Relaxed structures: Fm-3m BaF2(111) on I4/mmm Rb2HgO2(110)

5 cells of BaF2(111) on 2 of Rb2HgO2(110), with [1-21] along [1-1-1]; the film is strained by +3.2% and −2.6% in the plane and −0.1% along its normal. The learned potential PET-MAD placed the film on the substrate, for up to three pairs of terminations. DFT then relaxed up to 6 Å on each side of the interface, with the rest of the substrate held and the rest of the film rigid, and the same atoms of each slab alone.

The interface (30 Ba, 60 F, 14 Hg, 28 O and 28 Rb atoms), relaxed in r2SCAN+rVV10:
160
Lattice="2.8901 7.1313 0 -8.6702 7.1313 0 0 0 53.76" pbc="T T F"
O -0.006 1.966 7.334
Rb -2.894 2.426 7.258
Rb -0.002 4.703 7.262
O -2.892 5.162 7.335
Hg -2.891 7.129 7.323
Hg 2.889 7.129 7.323
O -2.896 9.097 7.334
Rb -5.784 9.557 7.258
Rb -2.891 11.834 7.262
O -5.782 12.293 7.335
O -5.781 5.163 10.125
O -0.001 5.163 10.125
Hg -5.782 7.131 10.129
Hg -0.002 7.131 10.129
O -5.789 9.1 10.12
O -0.009 9.1 10.12
Rb -0.003 2.396 10.193
Rb -2.892 4.737 10.193
Rb -2.894 9.527 10.193
Rb -5.782 11.868 10.193
Hg 0 0 13.07
O 0 1.984 13.07
Rb -2.89 2.386 13.07
Rb 0 4.745 13.07
O -2.89 5.147 13.07
Hg -2.89 7.131 13.07
O -2.89 9.115 13.07
Rb -5.78 9.518 13.07
Rb -2.89 11.876 13.07
O -5.78 12.279 13.07
Rb 0 2.386 15.96
Rb -2.89 4.745 15.96
O -5.78 5.147 15.96
O 0 5.147 15.96
Hg -5.78 7.131 15.96
Hg 0 7.131 15.96
O -5.78 9.115 15.96
O 0 9.115 15.96
Rb -2.89 9.518 15.96
Rb -5.78 11.876 15.96
Hg 0 0 18.85
O 0 1.984 18.85
Rb -2.89 2.386 18.85
Rb 0 4.745 18.85
O -2.89 5.147 18.85
Hg -2.89 7.131 18.85
O -2.89 9.115 18.85
Rb -5.78 9.518 18.85
Rb -2.89 11.876 18.85
O -5.78 12.279 18.85
Rb 0.013 2.394 21.747
O 0.012 5.161 21.689
Hg 0.003 7.124 21.692
O -5.788 9.072 21.697
O -0.01 9.087 21.732
Rb -5.751 11.924 21.745
Rb -2.885 4.714 21.758
O -5.749 5.131 21.797
Hg -5.769 7.103 21.766
Rb -2.909 9.458 21.777
Rb -5.776 9.717 24.496
Rb 0.035 4.86 24.558
Hg -8.531 7.358 24.628
Rb 0.003 9.366 24.602
O -5.614 12.523 24.616
O 0.102 2.203 24.725
O -2.906 4.906 24.737
Hg -3.003 6.879 24.691
O -3.135 8.844 24.711
Rb -2.869 11.704 24.659
F -4.936 6.245 26.859
F -1.144 9.115 27.08
F -5.386 10.453 27.079
F -0.652 4.901 27.154
F -0.259 0.484 27.325
Ba -3.196 4.412 27.776
Ba -3.748 8.614 27.762
Ba 0.774 2.83 27.867
Ba -4.47 12.825 27.881
Ba 0.232 7.183 28.09
F -6.269 8.057 28.733
F -2.801 10.954 28.686
F -1.698 2.469 28.802
F 1.773 5.179 28.835
F -2.289 6.699 28.774
F 0.788 2.89 30.518
F -3.26 4.375 30.484
F -3.816 8.641 30.466
F -4.409 12.885 30.506
F 0.207 7.2 30.62
Ba -1.691 2.446 31.438
Ba -2.304 6.697 31.44
Ba -6.309 8.114 31.39
Ba -2.837 10.963 31.388
Ba 1.784 5.245 31.454
F -0.133 0.482 32.309
F -0.711 4.761 32.309
F -4.757 6.187 32.309
F -1.289 9.04 32.309
F -5.335 10.466 32.309
F -1.708 2.436 34.088
F 1.76 5.288 34.088
F -2.286 6.714 34.088
F -6.332 8.141 34.088
F -2.864 10.993 34.088
Ba -0.149 0.508 34.974
Ba -0.727 4.787 34.974
Ba -4.773 6.213 34.974
Ba -1.305 9.066 34.974
Ba -5.351 10.492 34.974
F 0.83 2.859 35.859
F -3.216 4.285 35.859
F 0.252 7.138 35.859
F -3.794 8.564 35.859
F -4.372 12.843 35.859
F -0.166 0.534 37.638
F -0.744 4.813 37.638
F -4.79 6.239 37.638
F -1.322 9.091 37.638
F -5.368 10.518 37.638
Ba 0.814 2.885 38.524
Ba -3.232 4.311 38.524
Ba 0.236 7.164 38.524
Ba -3.81 8.59 38.524
Ba -4.388 12.869 38.524
F -1.674 2.384 39.409
F 1.794 5.236 39.409
F -2.252 6.662 39.409
F -6.298 8.089 39.409
F -2.83 10.941 39.409
F 0.797 2.911 41.188
F -3.249 4.337 41.188
F 0.219 7.19 41.188
F -3.827 8.616 41.188
F -4.405 12.895 41.188
Ba -1.691 2.402 42.085
Ba 1.777 5.255 42.085
Ba -2.269 6.681 42.085
Ba -6.316 8.107 42.085
Ba -2.848 10.96 42.085
F -0.127 0.474 42.993
F -0.705 4.753 42.993
F -4.751 6.18 42.993
F -1.283 9.032 42.993
F -5.329 10.458 42.993
F -1.701 2.421 44.726
F 1.767 5.274 44.726
F -2.28 6.7 44.726
F -6.326 8.126 44.726
F -2.857 10.979 44.726
Ba -0.146 0.493 45.632
Ba -0.724 4.771 45.632
Ba -4.77 6.198 45.632
Ba -1.302 9.05 45.632
Ba -5.348 10.476 45.632
F 0.833 2.857 46.453
F -3.213 4.283 46.453
F 0.255 7.135 46.453
F -3.791 8.562 46.453
F -4.369 12.841 46.453

The strained slab of Fm-3m BaF2(111) alone (30 Ba and 60 F atoms), relaxed in r2SCAN+rVV10:
90
Lattice="2.8901 7.1313 0 -8.6702 7.1313 0 0 0 33.6" pbc="T T F"
F -0.164 0.525 7.096
F -0.74 4.806 7.096
F -4.788 6.231 7.097
F -1.319 9.086 7.098
F -5.364 10.511 7.096
Ba 0.81 2.887 7.917
Ba -3.235 4.314 7.915
Ba 0.232 7.165 7.917
Ba -3.814 8.594 7.918
Ba -4.392 12.869 7.915
F -1.674 2.387 8.823
F 1.791 5.239 8.823
F -2.255 6.666 8.823
F -6.3 8.093 8.822
F -2.833 10.944 8.823
F 0.798 2.914 10.556
F -3.25 4.341 10.555
F 0.218 7.194 10.554
F -3.826 8.619 10.555
F -4.406 12.899 10.555
Ba -1.692 2.409 11.464
Ba 1.776 5.264 11.463
Ba -2.27 6.689 11.464
Ba -6.315 8.115 11.464
Ba -2.847 10.968 11.464
F -0.128 0.477 12.361
F -0.706 4.756 12.361
F -4.752 6.182 12.361
F -1.284 9.035 12.361
F -5.33 10.461 12.361
F -1.702 2.431 14.14
F 1.766 5.283 14.14
F -2.28 6.71 14.14
F -6.326 8.136 14.14
F -2.858 10.988 14.14
Ba -0.144 0.503 15.025
Ba -0.722 4.782 15.025
Ba -4.768 6.208 15.025
Ba -1.3 9.061 15.025
Ba -5.346 10.487 15.025
F 0.836 2.854 15.911
F -3.21 4.28 15.911
F 0.258 7.133 15.911
F -3.788 8.559 15.911
F -4.366 12.838 15.911
F -0.161 0.529 17.689
F -0.739 4.808 17.689
F -4.785 6.234 17.689
F -1.317 9.087 17.689
F -5.363 10.513 17.689
Ba 0.819 2.88 18.575
Ba -3.227 4.306 18.575
Ba 0.242 7.159 18.575
Ba -3.805 8.585 18.575
Ba -4.383 12.864 18.575
F -1.669 2.379 19.46
F 1.799 5.231 19.46
F -2.247 6.658 19.46
F -6.293 8.084 19.46
F -2.825 10.936 19.46
F 0.802 2.906 21.239
F -3.244 4.332 21.239
F 0.224 7.185 21.239
F -3.822 8.611 21.239
F -4.4 12.89 21.239
Ba -1.686 2.397 22.136
Ba 1.782 5.25 22.136
Ba -2.264 6.676 22.136
Ba -6.31 8.102 22.136
Ba -2.842 10.955 22.136
F -0.122 0.47 23.045
F -0.7 4.748 23.045
F -4.746 6.175 23.045
F -1.278 9.027 23.045
F -5.324 10.454 23.045
F -1.696 2.416 24.777
F 1.772 5.269 24.777
F -2.274 6.695 24.777
F -6.32 8.121 24.777
F -2.852 10.974 24.777
Ba -0.141 0.488 25.684
Ba -0.719 4.767 25.684
Ba -4.765 6.193 25.684
Ba -1.297 9.045 25.684
Ba -5.343 10.472 25.684
F 0.838 2.852 26.504
F -3.208 4.278 26.504
F 0.26 7.131 26.504
F -3.786 8.557 26.504
F -4.364 12.836 26.504
